Relaxed surfaces of ZrY7W4N16 (R-3m)

Miller indices refer to the conventional cell with roughly a = 6.5 Å, c = 31.9 Å. A slab's termination, or an adsorbate's site, needn't be the most stable one. Unless it was free, the lattice is the bulk crystal's, which may come from another functional.

A (0001) slab (16 N, 4 W, 7 Y and 1 Zr atoms, net moment 1 μB), relaxed in r2SCAN with the first 11 atoms held:
28
Lattice="6.5351 0 0 3.2675 5.6596 0 0 0 25.221" pbc="T T F"
N 0 0 11.694
N 4.967 2.868 11.77
N 8.103 2.868 11.77
N 6.535 5.584 11.77
W 6.535 3.773 12.356
Zr 3.268 1.887 12.959
W 0 0 13.561
N 1.568 0.905 14.148
N 4.967 0.905 14.148
N 3.268 3.849 14.148
N 6.535 3.773 14.223
Y 0.001 0.001 7.469
W 6.536 3.774 8.405
N 6.536 1.901 8.606
N 4.914 4.71 8.606
N 8.159 4.71 8.607
N 3.268 1.887 9.391
Y 1.645 0.949 10.287
Y 4.893 0.951 10.286
Y 3.27 3.762 10.286
Y 4.925 2.844 15.681
Y 8.162 2.83 15.686
Y 6.532 5.654 15.686
N 3.243 1.872 16.713
N 6.513 1.662 16.885
N 4.696 4.809 16.885
N 8.327 4.808 16.915
W 9.788 5.651 17.541

A (11-20) slab (64 N, 16 W, 28 Y and 4 Zr atoms), relaxed in r2SCAN with the first 44 atoms held:
112
Lattice="11.3192 0 0 3.773 10.6171 0 0 0 28.4119" pbc="T T F"
Zr 0 0 12.572
W 3.773 0.602 12.572
N 1.962 1.189 12.572
N 7.546 1.265 12.572
Y 9.457 2.632 12.572
N 5.562 3.982 12.572
N 11.319 4.121 12.572
W 3.773 4.612 12.572
Y 7.546 5.309 12.572
W 11.319 6.005 12.572
N 3.773 6.496 12.572
N 9.53 6.635 12.572
Y 5.636 7.986 12.572
N 7.546 9.352 12.572
N 13.13 9.428 12.572
W 11.319 10.015 12.572
N 4.678 1.189 14.14
N 2.879 3.982 14.121
N 12.214 6.635 14.121
N 10.414 9.428 14.14
Y 6.591 2.632 14.227
Y 12.25 2.632 14.185
Y 2.842 7.986 14.185
Y 8.501 7.985 14.227
N 10.338 1.189 14.272
N 8.538 3.982 14.291
N 6.554 6.635 14.291
N 4.754 9.428 14.272
Zr 5.66 0 15.84
W 9.433 0.602 15.84
N 7.622 1.189 15.84
N 1.887 1.265 15.84
Y 3.797 2.632 15.84
N 11.221 3.982 15.84
N 5.66 4.121 15.84
W 9.433 4.612 15.84
Y 1.887 5.309 15.84
W 5.66 6.005 15.84
N 9.433 6.496 15.84
N 3.871 6.635 15.84
Y 11.295 7.986 15.84
N 7.47 9.428 15.84
N 13.206 9.352 15.84
W 5.66 10.015 15.84
N 8.62 0.784 7.109
Y 7.004 2.552 7.385
N 6.041 6.184 7.652
N 8.823 3.41 7.969
Y 10.585 1.649 8.157
N 4.183 9.714 8.197
N 12.094 8.686 8.63
W 11.922 10.555 8.64
Y 7.468 7.357 8.67
N 6.448 0.945 8.912
N 5.48 3.644 8.911
N 9.349 6.193 8.959
N 3.499 6.412 9.035
N 7.234 9.626 8.971
W 5.204 5.61 9.11
N 1.578 1.495 9.15
Y 3.645 2.52 9.345
W 5.432 10.238 9.336
N 11.191 3.779 9.371
W 9.426 4.391 9.372
Y 13.036 5.359 9.548
N 9.504 0.515 9.735
Y 14.16 8.568 9.736
Zr 8.922 10.328 9.95
Y 10.684 7.634 9.969
N 6.284 6.448 10.42
Y 6.564 2.61 10.77
N 8.444 3.877 10.931
N 2.918 3.968 10.922
N 4.64 9.55 10.944
N 4.541 1.329 10.983
Y 0.992 2.68 11.046
N 12.22 6.632 11.056
N 10.308 9.446 11.113
N 10.443 1.171 17.299
N 8.531 3.985 17.356
Y 8.44 7.937 17.366
N 4.892 9.288 17.429
N 4.793 1.067 17.468
N 6.514 6.649 17.49
N 12.308 6.74 17.481
Y 2.868 8.008 17.642
N 3.149 4.169 17.992
Y 10.067 2.983 18.443
Zr 0.51 0.289 18.462
Y 6.592 2.05 18.676
N 11.247 10.103 18.677
Y 7.716 5.258 18.864
W 11.326 6.226 19.04
N 9.561 6.838 19.041
W 4 0.379 19.076
Y 5.788 8.097 19.067
W 4.229 5.007 19.302
N 7.855 9.122 19.262
N 2.199 0.991 19.441
N 5.933 4.205 19.377
N 11.402 4.424 19.453
N 3.952 6.973 19.501
N 14.304 9.672 19.5
Y 1.965 3.26 19.742
W 8.83 0.062 19.772
N 8.658 1.931 19.782
N 5.249 0.903 20.215
Y 10.167 8.969 20.255
N 11.929 7.207 20.443
N 3.392 4.433 20.759
Y 13.748 8.065 21.027
N 12.132 9.833 21.303

A (10-14) slab (48 N, 12 W, 21 Y and 3 Zr atoms, net moment 0.9 μB), relaxed in r2SCAN with the first 40 atoms held:
84
Lattice="6.5351 0 0 0 13.0256 0 0 0 29.1849" pbc="T T F"
N 0 3.359 12.205
N 0 6.444 12.207
N 0 9.809 12.25
Y 1.613 1.605 12.309
Y 4.922 1.605 12.309
Y 1.655 8.142 12.263
Y 4.881 8.142 12.263
N 3.268 9.915 12.268
N 0 12.858 12.304
N 3.268 12.963 12.322
N 3.268 3.303 12.365
N 3.268 6.388 12.367
W 3.268 11.442 13.404
W 3.268 4.852 13.458
N 1.699 11.488 14.482
N 4.836 11.488 14.482
Zr 0 0 14.592
Y 0 3.224 14.586
N 1.718 4.857 14.552
N 4.817 4.857 14.552
Y 0 6.513 14.592
N 1.718 8.169 14.633
N 4.817 8.169 14.633
Y 0 9.802 14.599
N 1.699 1.538 14.703
N 4.836 1.538 14.703
W 3.268 8.173 15.727
W 3.268 1.584 15.781
N 3.268 6.638 16.818
N 3.268 9.723 16.82
N 3.268 0.062 16.863
N 0 0.168 16.881
N 3.268 3.111 16.917
N 0 3.217 16.935
Y 1.655 4.884 16.922
Y 4.881 4.884 16.922
Y 1.613 11.42 16.876
Y 4.922 11.42 16.876
N 0 6.581 16.978
N 0 9.667 16.98
N 6.514 9.058 7.626
N 0.085 2.983 7.703
N 6.496 0.187 7.906
Y 0.732 11.159 8.036
Y 6.529 4.987 8.146
N 2.953 11.061 8.141
W 0.034 1.617 8.931
W 0.007 8.113 9.076
Y 3.379 12.876 9.601
Zr 3.334 9.908 9.67
N 1.728 1.6 9.942
N 4.872 1.661 9.947
N 1.42 4.922 9.928
N 5.099 4.916 9.916
N 4.788 8.11 9.879
N 1.759 8.165 9.887
Y 3.261 3.223 9.968
Y 3.26 6.466 9.991
N 5.051 11.248 10.096
N 1.523 11.27 10.229
W 6.526 4.894 11.168
W 6.515 11.333 11.218
W 0.02 1.693 17.967
W 0.009 8.132 18.017
N 5.012 1.755 18.956
N 1.484 1.778 19.089
Y 3.275 6.56 19.194
Y 3.274 9.803 19.217
N 1.663 11.364 19.238
N 4.807 11.425 19.243
N 1.747 4.915 19.306
N 4.777 4.86 19.298
N 1.436 8.109 19.269
N 5.115 8.104 19.257
Zr 3.201 3.117 19.515
Y 3.156 0.15 19.584
W 6.528 4.912 20.109
W 6.501 11.409 20.254
N 3.582 1.965 21.044
Y 0.006 8.039 21.039
Y 5.803 1.867 21.149
N 0.039 12.838 21.279
N 6.45 10.043 21.482
N 0.022 3.967 21.558

A (10-11) slab (32 N, 8 W, 14 Y and 2 Zr atoms), relaxed in r2SCAN with the first 23 atoms held:
56
Lattice="6.5351 0 0 -3.2676 10.7834 0 0 0 25.7986" pbc="T T F"
N 0 6.845 11.037
N 1.699 1.342 11.194
N 4.836 1.342 11.194
N 3.268 6.726 11.157
W 3.268 4.871 11.487
Y 0 2.917 11.809
Y -1.655 8.355 11.814
Y 1.655 8.355 11.814
W 3.268 0.923 12.188
N 1.718 4.407 12.477
N 4.817 4.407 12.477
N 0 9.868 12.515
N 3.268 9.956 12.576
Y 0 5.887 13.222
N 3.268 1.817 13.868
N 0 1.905 13.93
N -1.718 7.366 13.967
N 1.718 7.366 13.967
W 0 0.067 14.256
Y 1.655 3.418 14.631
Y 4.881 3.418 14.631
Y 0 8.857 14.635
W 3.268 6.902 14.958
Y 3.268 5.012 7.908
N 3.268 0.684 8.417
N -1.553 6.306 8.38
N 1.553 6.306 8.38
N 0 1.109 8.78
Y 1.698 2.32 9.046
Y 4.837 2.32 9.046
Y 3.268 7.788 9.003
W 0 9.81 9.023
W 0 5.879 9.37
N 0 4.012 9.593
N -1.709 9.327 9.694
N 1.709 9.327 9.694
N 3.268 3.966 9.844
Zr 0 0.044 10.43
N 0 4.88 15.265
N -1.732 10.414 15.28
N 1.732 10.414 15.28
N 3.268 5.014 15.366
Zr 3.268 0.994 16.249
N 3.268 7.782 16.532
N 0 7.848 16.691
N 1.689 2.457 16.821
N 4.846 2.457 16.821
W 0 5.956 16.905
W 0 1.836 17.446
Y -1.685 9.264 17.402
Y 1.685 9.264 17.402
Y 3.268 4.389 17.52
N 0 10.565 17.741
N 0 0.147 18.041
N -1.389 5.534 17.991
N 1.389 5.534 17.991

A (11-26) slab (64 N, 16 W, 28 Y and 4 Zr atoms), relaxed in r2SCAN with the first 46 atoms held:
112
Lattice="11.3192 0 0 3.7731 12.4672 0 0 0 25.8754" pbc="T T F"
W 3.773 3.928 10.892
W 5.66 10.241 10.941
Y 0.931 1.396 11.227
Y 6.591 1.374 11.262
Y 7.546 4.521 11.257
Y 2.842 7.646 11.286
Y 8.501 7.668 11.251
Zr 9.433 10.754 11.257
W 11.319 5.114 11.622
W 13.206 11.267 11.572
N 2.879 2.579 11.881
N 3.773 5.532 11.879
N 5.66 11.831 11.92
N 11.395 11.767 11.88
N 8.538 2.491 12.025
N 9.53 5.65 11.952
N 4.754 8.92 11.969
N 10.414 8.851 12.081
Y 3.797 0.528 12.636
Y 5.636 6.8 12.66
N 14.111 10.945 13.215
N 11.221 1.679 13.344
N 12.214 4.838 13.271
N 8.452 10.876 13.327
N 5.66 1.797 13.417
N 6.554 4.749 13.415
N 7.546 7.965 13.376
N 13.13 8.029 13.416
W 9.433 2.215 13.674
W 11.319 8.529 13.724
Y 1.887 2.808 14.039
Y 2.842 5.955 14.034
Zr 3.773 9.042 14.039
Y 4.704 12.128 14.045
Y 10.364 12.15 14.01
Y 8.501 5.933 14.069
W 5.66 3.401 14.404
W 7.546 9.555 14.355
N 8.538 0.867 14.663
N 9.433 3.819 14.662
N 3.871 3.937 14.735
N 5.735 10.054 14.663
N 11.319 10.119 14.702
N 2.879 0.778 14.807
N 10.414 7.207 14.751
N 4.754 7.138 14.863
N 10.198 12.231 7.084
N 10.382 5.271 7.522
N 6.866 5.477 7.669
N 13.167 11.538 7.701
N 4.67 1.83 8.042
N 5.98 8.293 7.97
N 7.343 11.676 7.998
Y 2.503 2.126 8.062
N 12.845 7.811 8.075
Y 3.515 8.636 8.096
W 8.837 5.695 8.278
W 11.469 11.977 8.323
Y 6.441 3.263 8.371
Y 7.809 9.435 8.376
W 4.991 0.105 8.535
Y 12.633 5.711 8.551
N 0.636 1.296 8.834
W 5.866 6.702 8.831
Zr 14.832 11.959 8.843
N 9.118 7.459 9.009
N 4.035 6.68 9.056
N 7.615 1.236 9.153
N 2.842 3.941 9.288
N 8.478 4.136 9.298
N 10.29 10.668 9.284
N 4.749 10.377 9.369
Y 11.426 8.567 9.498
Y 9.698 2.356 9.681
N 5.57 3.442 10.485
N 13.284 9.758 10.54
N 4.86 0.105 10.605
N 10.275 0.171 10.646
N 12.153 6.478 10.602
N 6.625 6.563 10.596
N 7.47 9.735 10.6
N 11.319 3.563 10.71
Y 11.303 5.025 15.403
Y 13.193 11.325 15.463
N 6.524 3.165 16.047
N 2.973 9.31 16.047
N 8.419 9.271 15.974
N 5.582 0.025 16.192
N 1.05 3.107 16.209
N 1.963 6.184 16.201
N 3.869 12.416 16.226
N 7.509 6.39 16.329
W 3.804 0.486 16.478
W 5.682 6.782 16.537
Zr 9.713 7.387 16.726
Y 7.735 1.157 16.817
W 13.235 7.926 16.824
W 11.358 1.697 16.916
Y 2.944 4.196 16.852
Y 8.554 4.213 16.882
Y 4.84 10.459 16.855
Y 10.44 10.451 16.901
N 10.148 5.58 17.196
N 11.58 8.388 17.317
N 12.066 11.664 17.255
N 9.736 2.244 17.386
N 3.83 2.084 17.487
N 4.881 5.381 17.507
N 5.627 8.349 17.55
N 6.818 11.507 17.461
Y 7.464 9.431 17.944
Y 5.554 3.334 18.007

A (01-15) slab (48 N, 12 W, 21 Y and 3 Zr atoms, net moment 1 μB), relaxed in r2SCAN with the first 30 atoms held:
84
Lattice="6.5351 0 0 3.2676 14.202 0 0 0 27.6879" pbc="T T F"
W 3.268 2.123 11.576
Y 3.268 8.147 11.881
W 3.268 14.171 12.186
N 3.268 5.837 12.483
N 6.535 6.006 12.503
N 4.836 13.131 12.473
N 8.235 13.131 12.473
Y 6.535 3.656 12.906
Y 4.922 10.782 12.945
Y 8.148 10.782 12.945
N 3.268 1.358 13.319
N 6.535 1.365 13.426
N 4.986 8.479 13.503
N 8.084 8.479 13.503
W 6.535 7.414 13.754
Zr 6.535 13.368 13.996
W 3.268 5.12 14.239
N 1.718 4.055 14.489
N 4.817 4.055 14.489
N 3.268 11.17 14.567
N 6.535 11.176 14.674
Y 1.655 1.752 15.048
Y 4.881 1.752 15.048
Y 3.268 8.879 15.087
N 3.268 6.529 15.49
N 6.535 6.697 15.509
N 4.836 13.605 15.52
N 8.235 13.605 15.52
W 3.268 12.566 15.807
Y 6.535 4.388 16.112
Y 6.535 11.329 7.865
N 1.729 2.632 8.195
N 4.807 2.632 8.195
W 3.268 3.657 8.164
N 3.268 10.027 8.242
N 6.535 9.264 8.356
Y 3.268 7.821 8.632
Y 1.645 0.433 8.874
Y 4.89 0.433 8.874
N 3.268 5.33 8.985
N 4.906 12.318 9.092
N 8.165 12.318 9.092
Zr 6.535 3.094 9.533
W 3.268 11.304 9.474
N 6.535 4.959 9.557
W 6.535 8.773 10.071
N 4.872 7.807 10.208
N 8.199 7.807 10.208
N 3.268 0.677 10.299
N 6.535 0.625 10.383
Y 1.652 5.56 10.815
Y 4.883 5.56 10.815
Y 6.535 12.61 10.823
N 1.725 3.118 11.241
N 4.81 3.118 11.241
N 6.535 10.328 11.19
N 3.268 10.543 11.209
W 6.535 10.353 16.363
N 6.535 2.052 16.564
N 4.944 9.417 16.693
N 8.126 9.417 16.693
N 3.268 2.508 16.973
Y 4.955 7.123 17.262
Y 8.115 7.123 17.262
N 3.268 11.813 17.541
N 6.535 11.804 17.454
N 1.503 4.955 17.739
N 5.032 4.955 17.739
W 3.268 4.16 17.883
W 6.535 1.332 18.409
N 3.268 7.673 18.481
Zr 3.268 9.571 18.51
Y 4.948 12.324 18.771
Y 8.122 12.324 18.771
N 1.476 0.279 18.904
N 5.059 0.279 18.904
N 6.535 7.477 19.035
Y 3.268 1.513 19.102
Y 6.535 4.856 19.377
N 6.535 2.691 19.543
N 3.268 3.652 19.569
W 6.535 9.158 19.823
N 4.994 10.18 19.753
N 8.077 10.18 19.753

A (11-23) slab (64 N, 16 W, 28 Y and 4 Zr atoms, net moment 2 μB), relaxed in r2SCAN with the first 40 atoms held:
112
Lattice="11.3192 0 0 -1.8865 11.1086 0 0 0 27.693" pbc="T T F"
N 6.554 3.913 11.616
Y 2.842 5.235 11.913
Y 1.91 10.74 11.919
Y 8.501 5.223 11.952
N -0.098 0.923 12.316
N -0.905 6.627 12.294
N 5.66 1.055 12.357
N 4.754 6.589 12.42
W 9.433 1.525 12.502
Y 1.887 2.19 12.706
W 5.66 2.856 12.911
N 8.451 8.9 12.993
N 9.433 3.325 13.056
N 3.871 3.458 13.097
N 2.792 8.862 13.119
Y -0.024 4.749 13.494
Y -0.955 10.254 13.5
Y 4.704 10.266 13.461
N 8.538 0.467 13.797
N 1.887 6.055 13.896
N 7.47 6.128 13.918
N 2.879 0.417 13.959
W 5.66 6.688 14.091
Zr 9.433 7.264 14.268
W 1.886 7.84 14.445
N 6.554 3.002 14.577
N 0.076 8.4 14.618
N 5.66 8.473 14.64
N 0.894 2.952 14.739
Y 8.501 4.274 15.036
Y 7.57 9.779 15.042
Y 2.842 4.262 15.075
N 4.754 5.666 15.417
N 3.675 11.07 15.439
N 0 0.094 15.48
N -0.905 5.628 15.543
W 3.773 0.564 15.625
Y 7.546 1.229 15.829
W 0 1.894 16.034
N 2.792 7.939 16.116
N 2.268 7.637 7.775
N 8.24 8.063 7.751
N 3.12 2.887 8.045
W 6.483 8.682 8.106
Y 2.514 5.361 8.305
N 0.26 9.9 8.263
N 6.292 10.477 8.317
Y 9.202 5.825 8.514
Y 1.971 1.064 8.587
N 0.417 4.871 8.556
N 7.288 4.946 8.582
Zr 9.776 8.989 8.79
W 1.573 8.663 8.998
N 0.062 2.014 9.075
N 5.704 1.952 9.176
N 5.241 7.79 9.155
Y 9.849 0.513 9.441
N -0.419 7.472 9.426
W 4.095 2.801 9.567
Y 7.532 3.102 9.667
Y 6.565 0.043 9.93
W -0.013 3.718 9.883
N 3.908 4.69 9.946
Y 5.926 5.774 10.002
N 2.908 9.685 9.97
N 9.558 4.233 10.15
N 8.645 9.765 10.3
N 3.036 1.554 10.55
N 2.016 7.157 10.648
N 7.729 7.065 10.823
N 8.49 1.296 10.879
Zr 4.064 8.131 10.999
W 0.21 7.578 11.195
W 7.524 8.77 11.402
N 0.981 3.988 11.526
N 5.681 9.411 11.499
N 0.133 9.336 11.567
N 8.651 7.989 16.094
N 3.691 2.337 16.274
N 9.539 2.508 16.316
Y 5.607 3.748 16.608
Y -0.813 9.293 16.629
Y 4.61 9.358 16.846
N 7.587 4.94 16.948
N 1.05 10.55 16.875
N 6.628 10.567 17.098
N 1.805 5.327 17.18
W -0.021 5.728 17.293
Zr 3.921 6.372 17.343
W 7.669 6.773 17.284
N 5.981 7.428 17.37
N 0.943 1.997 17.674
N 6.662 2.116 17.878
N -0.194 7.476 18.034
Y 8.522 3.346 18.266
N 4.519 4.719 18.255
Y 1.936 8.587 18.313
Y 2.845 3.471 18.366
N -0.755 4.55 18.531
N 9.53 10.282 18.532
N 3.327 10.521 18.531
W 7.683 10.788 18.676
Y 2.282 0.366 18.766
N 3.838 7.774 18.876
W 5.515 1.108 19.012
N 8.044 6.834 19.082
N 9.465 1.416 19.379
N 3.887 1.766 19.48
Y -0.108 2.65 19.49
Y 5.923 7.706 19.616
Y 9.472 8.401 19.674
N 7.261 9.495 19.904

A (10-11) slab (64 N, 16 W, 28 Y and 4 Zr atoms, net moment 4 μB), relaxed in r2SCAN:
112
Lattice="11.2676 0 0 3.7903 12.5086 0 0 0 26.4446" pbc="T T F"
Y 7.567 7.882 7.904
N 3.662 9.076 8.217
N 8.437 6.011 8.317
N 9.294 9.024 8.279
N 9.444 12.061 8.255
N 1.98 2.706 8.416
N 7.489 3.184 8.46
Y 3.405 0.489 8.762
N 2.989 5.718 8.815
N 5.17 12.139 8.752
W 11.654 3.382 8.932
Y 10.375 7.071 8.9
W 13.335 9.601 8.894
Y 7.064 1.121 9.003
Y 4.54 7.088 9.031
Y 3.845 3.761 9.233
W 7.551 4.69 9.41
Y 5.404 10.091 9.37
W 9.244 10.608 9.354
N 10.484 2.074 9.499
N 12.327 8.175 9.638
N 13.415 11.309 9.629
N 11.408 5.142 9.681
N 5.743 5.17 9.66
N 6.628 8.13 9.875
N 7.517 11.035 9.88
N 4.957 1.817 9.985
Zr 0.132 0.268 10.082
Zr 1.952 6.08 10.433
N 10.406 10.566 10.883
N 9.364 7.438 11.042
N 8.432 4.359 11.108
N 3.724 7.504 11.141
N 7.36 1.152 11.239
N 1.819 1.312 11.215
N 2.808 4.198 11.261
N 4.557 10.479 11.344
W 7.571 7.927 11.502
Y 9.349 2.337 11.573
W 5.614 1.709 11.708
Y 11.326 8.539 11.726
Y 12.448 11.663 11.742
Y 4.828 5.465 11.807
Y 10.304 5.477 11.877
Y 6.469 11.84 11.876
W 3.72 9.074 12.243
W 1.852 2.857 12.259
N 11.333 3.42 12.443
N 7.539 9.542 12.444
N 10.506 0.321 12.515
N 6.694 6.62 12.545
N 13.213 9.619 12.539
N 4.656 0.357 12.614
N 5.612 3.389 12.583
N 12.346 6.548 12.567
Y 9.417 10.844 13.058
Y 7.536 4.504 13.386
N 8.507 2.483 13.83
N 2.657 2.519 13.93
N 3.74 5.73 13.906
N 10.259 8.729 13.9
N 4.607 8.8 13.878
N 11.342 11.96 13.861
N 9.414 5.807 14
N 5.62 11.928 14.002
W 1.966 6.274 14.201
W 3.834 12.491 14.186
Y 10.484 3.509 14.568
Y 6.649 9.871 14.567
Y 12.125 9.883 14.638
W 7.548 1.131 14.737
Y 4.505 3.685 14.703
Y 5.627 6.81 14.718
Y 3.814 0.503 14.872
W 9.382 7.421 14.943
N 12.396 4.869 15.1
N 11.344 1.528 15.23
N 5.803 1.688 15.205
N 14.145 11.151 15.184
N 13.229 7.845 15.303
N 8.521 10.99 15.336
N 7.59 7.91 15.402
N 6.547 4.782 15.561
Zr 3.734 9.269 16.011
Zr 1.763 2.572 16.363
N 8.206 1.024 16.459
N 9.436 4.314 16.565
N 10.325 7.219 16.569
N 3.538 4.039 16.816
N 4.626 7.174 16.807
N 5.546 10.207 16.764
N 11.21 10.178 16.784
N 2.679 0.766 16.946
W 9.402 10.659 17.034
W 7.709 4.74 17.091
Y 11.549 5.258 17.075
Y 13.108 11.587 17.212
Y 6.099 1.719 17.441
Y 12.413 8.261 17.414
Y 6.578 8.278 17.544
W 5.299 11.967 17.512
W 3.618 5.747 17.55
N 13.965 9.631 17.63
Y 9.758 2.351 17.682
N 11.784 3.209 17.693
N 11.182 0.134 18.028
N 9.464 12.164 17.985
N 8.516 9.337 18.128
N 7.509 3.288 18.189
N 2.024 6.272 18.227
N 7.659 6.324 18.166
Y 9.386 7.466 18.541

A (01-15) slab (96 N, 24 W, 42 Y and 6 Zr atoms, net moment 2.1 μB), relaxed in r2SCAN with the first 58 atoms held:
168
Lattice="13.0703 0 0 3.2676 14.202 0 0 0 27.9929" pbc="T T F"
Y 3.268 8.147 11.881
Y 9.803 8.147 11.881
W 3.268 14.171 12.186
W 9.803 14.171 12.186
N 3.268 5.837 12.483
N 9.803 5.837 12.483
N 6.535 6.006 12.503
N 13.07 6.006 12.503
N 4.836 13.131 12.473
N 8.235 13.131 12.473
N 11.371 13.131 12.473
N 14.77 13.131 12.473
Y 6.535 3.656 12.906
Y 13.07 3.656 12.906
Y 4.922 10.782 12.945
Y 8.148 10.782 12.945
Y 11.457 10.782 12.945
Y 14.683 10.782 12.945
N 3.268 1.358 13.319
N 9.803 1.358 13.319
N 6.535 1.365 13.426
N 13.07 1.365 13.426
N 4.986 8.479 13.503
N 8.084 8.479 13.503
N 11.521 8.479 13.503
N 14.619 8.479 13.503
W 6.535 7.414 13.754
W 13.07 7.414 13.754
Zr 6.535 13.368 13.996
Zr 13.07 13.368 13.996
W 3.268 5.12 14.239
W 9.803 5.12 14.239
N 1.718 4.055 14.489
N 4.817 4.055 14.489
N 8.254 4.055 14.489
N 11.352 4.055 14.489
N 3.268 11.17 14.567
N 9.803 11.17 14.567
N 6.535 11.176 14.674
N 13.07 11.176 14.674
Y 1.655 1.752 15.048
Y 4.881 1.752 15.048
Y 8.19 1.752 15.048
Y 11.416 1.752 15.048
Y 3.268 8.879 15.087
Y 9.803 8.879 15.087
N 3.268 6.529 15.49
N 9.803 6.529 15.49
N 6.535 6.697 15.509
N 13.07 6.697 15.509
N 4.836 13.605 15.52
N 8.235 13.605 15.52
N 11.371 13.605 15.52
N 14.77 13.605 15.52
W 3.268 12.566 15.807
W 9.803 12.566 15.807
Y 6.535 4.388 16.112
Y 13.07 4.388 16.112
Y 12.54 11.099 7.893
W 9.806 3.616 8.093
N 11.264 2.48 8.191
N 8.23 2.675 8.181
N 1.644 2.385 8.279
N 4.751 2.373 8.271
W 3.202 3.397 8.26
N 3.227 9.888 8.329
N 10.319 10.04 8.288
N 13.215 9.136 8.404
N 6.59 9.2 8.495
Y 3.16 7.729 8.618
Y 9.883 7.813 8.628
Y 11.567 0.166 8.718
Y 8.279 0.517 8.857
N 9.853 5.278 8.938
N 3.224 5.117 8.983
N 8.313 12.187 9.004
N 14.401 12.153 9.006
N 4.341 12.444 8.985
Y 4.921 0.193 9.235
Y 6.307 11.243 9.162
Y 1.69 0.339 9.337
N 11.34 12.42 9.269
Zr 6.46 3.034 9.522
Zr 12.946 2.987 9.529
N 6.53 4.917 9.545
N 13.054 4.871 9.546
W 2.996 11.217 9.471
W 9.862 11.266 9.549
W 6.548 8.49 10.106
W 13.109 8.714 10.127
N 4.778 7.668 10.169
N 8.321 7.67 10.195
N 11.436 7.774 10.235
N 9.921 0.673 10.262
N 14.728 7.705 10.289
N 6.64 0.686 10.417
N 12.938 0.691 10.436
N 3.36 0.697 10.583
Y 8.246 5.453 10.736
Y 1.662 5.451 10.77
Y 4.861 5.492 10.777
Y 11.439 5.547 10.788
Y 13.062 12.615 10.799
N 6.486 10.082 11.118
N 8.29 3.071 11.241
N 13.054 10.301 11.228
N 1.698 3.088 11.272
N 4.887 3.15 11.28
N 11.345 3.152 11.284
N 3.208 10.526 11.282
N 9.796 10.481 11.304
W 9.838 2.093 11.558
W 3.304 2.186 11.648
W 6.499 10.349 16.345
W 13.035 10.441 16.435
N 6.595 2.008 16.711
N 13.077 2.054 16.689
N 4.916 9.384 16.713
N 8.105 9.447 16.721
N 11.528 9.383 16.709
N 9.818 2.234 16.764
N 14.583 9.464 16.751
N 3.316 2.453 16.875
Y 4.942 7.043 17.216
Y 11.434 6.988 17.205
Y 8.141 7.084 17.223
Y 13.078 14.122 17.194
Y 14.626 7.082 17.257
N 6.443 11.837 17.41
N 3.163 11.849 17.576
N 9.935 11.843 17.556
N 8.145 4.83 17.704
N 12.952 11.861 17.731
N 11.437 4.76 17.758
N 1.481 4.865 17.798
N 5.024 4.866 17.824
W 9.764 3.821 17.866
W 3.255 4.045 17.886
W 13.011 1.268 18.444
N 3.273 7.617 18.448
N 9.819 7.663 18.447
W 6.807 1.317 18.522
Zr 3.342 9.501 18.471
Zr 9.927 9.548 18.463
N 11.533 0.114 18.724
Y 8.113 12.196 18.656
Y 3.495 1.291 18.831
Y 4.882 12.341 18.758
N 5.461 0.091 19.008
N 1.49 0.348 18.989
N 8.472 0.382 18.987
N 6.579 7.417 19.01
N 13.02 7.257 19.055
Y 14.594 12.018 19.135
Y 11.306 12.368 19.275
Y 12.99 4.722 19.365
Y 6.642 4.805 19.375
N 3.213 3.334 19.498
N 9.658 3.398 19.589
N 12.554 2.494 19.705
N 6.575 2.646 19.664
W 6.601 9.137 19.733
N 8.159 10.149 19.714
N 5.052 10.162 19.722
N 14.643 9.859 19.812
N 11.609 10.054 19.802
W 13.067 8.918 19.9
Y 10.333 1.435 20.1
